Relaxed crystal structures

SrAl4O7 (C2/c), relaxed in HSE06:
{"group": "C2/c", "cell": {"a": 13.082, "b": 9.03, "c": 5.547, "beta": 106.3}, "sites": [["Sr", "4e", 0, 0.1886, 0.25], ["Al", "8f", 0.1212, 0.44, 0.7637], ["Al", "8f", 0.1688, 0.0865, 0.7949], ["O", "4e", 0, 0.4752, 0.25], ["O", "8f", 0.1192, 0.0377, 0.0455], ["O", "8f", 0.1248, 0.2586, 0.6709], ["O", "8f", 0.1903, 0.4459, 0.0956]]}

CdGa4O7 (C2/c), relaxed in HSE06:
{"group": "C2/c", "cell": {"a": 12.961, "b": 9.107, "c": 5.597, "beta": 104.49}, "sites": [["Cd", "4e", 0, 0.2154, 0.25], ["Ga", "8f", 0.1225, 0.4359, 0.7369], ["Ga", "8f", 0.1547, 0.0835, 0.821], ["O", "4e", 0, 0.4654, 0.25], ["O", "8f", 0.111, 0.247, 0.6354], ["O", "8f", 0.1121, 0.0723, 0.1093], ["O", "8f", 0.1965, 0.4424, 0.0703]]}
